Relaxed surfaces of Ru5H (C2/m)

Miller indices refer to the conventional cell with roughly a = 48.6 Å, b = 2.7 Å, c = 4.3 Å, beta = 92.7°. A slab's termination, or an adsorbate's site, needn't be the most stable one. Unless it was free, the lattice is the bulk crystal's, which may come from another functional.

A (100) slab (4 H and 20 Ru atoms), relaxed in RPBE:
24
Lattice="2.7396 0 0 0 4.3333 0 0 0 38.3514" pbc="T T F"
H 0 1.391 7.087
H 1.37 3.468 7.605
Ru 1.37 1.807 8.206
Ru 0 3.951 8.957
Ru 0 1.797 10.513
Ru 1.37 3.975 11.272
Ru 1.37 1.798 12.874
Ru 0 3.966 13.665
Ru 0 1.799 15.239
Ru 1.37 3.965 16.024
Ru 1.37 1.8 17.597
Ru 0 3.967 18.386
Ru 0 1.8 19.966
Ru 1.37 3.966 20.755
Ru 1.37 1.802 22.328
Ru 0 3.967 23.112
Ru 0 1.801 24.686
Ru 1.37 3.969 25.478
Ru 1.37 1.791 27.079
Ru 0 3.97 27.839
Ru 0 1.816 29.394
Ru 1.37 3.96 30.145
H 1.37 2.298 30.747
H 0 0.043 31.265

A (100) slab with H added as an adsorbate (9 H and 40 Ru atoms), relaxed in RPBE with the first 38 atoms held:
49
Lattice="2.7396 4.3333 0 -2.7396 4.3333 0 0 0 38.3514" pbc="T T F"
H 0 1.391 5.837
H 0 5.724 5.837
H -1.37 3.468 6.355
H 1.37 3.468 6.355
Ru -1.37 6.14 6.956
Ru 1.37 6.14 6.956
Ru 0 3.951 7.707
Ru 0 8.284 7.707
Ru 0 1.797 9.263
Ru 0 6.13 9.263
Ru -1.37 3.975 10.022
Ru 1.37 3.975 10.022
Ru -1.37 6.131 11.624
Ru 1.37 6.131 11.624
Ru 0 3.966 12.415
Ru 0 8.299 12.415
Ru 0 1.799 13.989
Ru 0 6.132 13.989
Ru -1.37 3.965 14.774
Ru 1.37 3.965 14.774
Ru -1.37 6.134 16.347
Ru 1.37 6.134 16.347
Ru 0 3.967 17.136
Ru 0 8.3 17.136
Ru 0 1.8 18.716
Ru 0 6.133 18.716
Ru -1.37 3.966 19.505
Ru 1.37 3.966 19.505
Ru -1.37 6.135 21.078
Ru 1.37 6.135 21.078
Ru 0 3.967 21.862
Ru 0 8.301 21.862
Ru 0 1.801 23.436
Ru 0 6.134 23.436
Ru -1.37 3.969 24.228
Ru 1.37 3.969 24.228
Ru -1.37 6.125 25.829
Ru 1.37 6.125 25.829
Ru -0.013 3.954 26.58
Ru 0.013 8.288 26.58
Ru -0.017 1.8 28.123
Ru 0.017 6.133 28.123
Ru -1.37 3.974 28.871
Ru 1.37 3.965 29.027
H 1.37 2.276 29.442
H -1.37 2.352 29.513
H -0.035 0.318 29.922
H 0.035 4.651 29.922
H 1.37 3.498 30.556

A (100) slab (8 H and 40 Ru atoms), relaxed in RPBE with the first 38 atoms held:
48
Lattice="2.7396 4.3333 0 -2.7396 4.3333 0 0 0 38.3514" pbc="T T F"
H 0 1.391 5.837
H 0 5.724 5.837
H -1.37 3.468 6.355
H 1.37 3.468 6.355
Ru -1.37 6.14 6.956
Ru 1.37 6.14 6.956
Ru 0 3.951 7.707
Ru 0 8.284 7.707
Ru 0 1.797 9.263
Ru 0 6.13 9.263
Ru -1.37 3.975 10.022
Ru 1.37 3.975 10.022
Ru -1.37 6.131 11.624
Ru 1.37 6.131 11.624
Ru 0 3.966 12.415
Ru 0 8.299 12.415
Ru 0 1.799 13.989
Ru 0 6.132 13.989
Ru -1.37 3.965 14.774
Ru 1.37 3.965 14.774
Ru -1.37 6.134 16.347
Ru 1.37 6.134 16.347
Ru 0 3.967 17.136
Ru 0 8.3 17.136
Ru 0 1.8 18.716
Ru 0 6.133 18.716
Ru -1.37 3.966 19.505
Ru 1.37 3.966 19.505
Ru -1.37 6.135 21.078
Ru 1.37 6.135 21.078
Ru 0 3.967 21.862
Ru 0 8.301 21.862
Ru 0 1.801 23.436
Ru 0 6.134 23.436
Ru -1.37 3.969 24.228
Ru 1.37 3.969 24.228
Ru -1.37 6.125 25.829
Ru 1.37 6.125 25.829
Ru 0 3.972 26.587
Ru 0 8.305 26.587
Ru 0.001 1.815 28.143
Ru -0.001 6.149 28.143
Ru -1.37 3.959 28.891
Ru 1.37 3.96 28.891
H -1.37 2.308 29.504
H 1.37 2.311 29.506
H 0 0.044 30.011
H 0 4.377 30.011
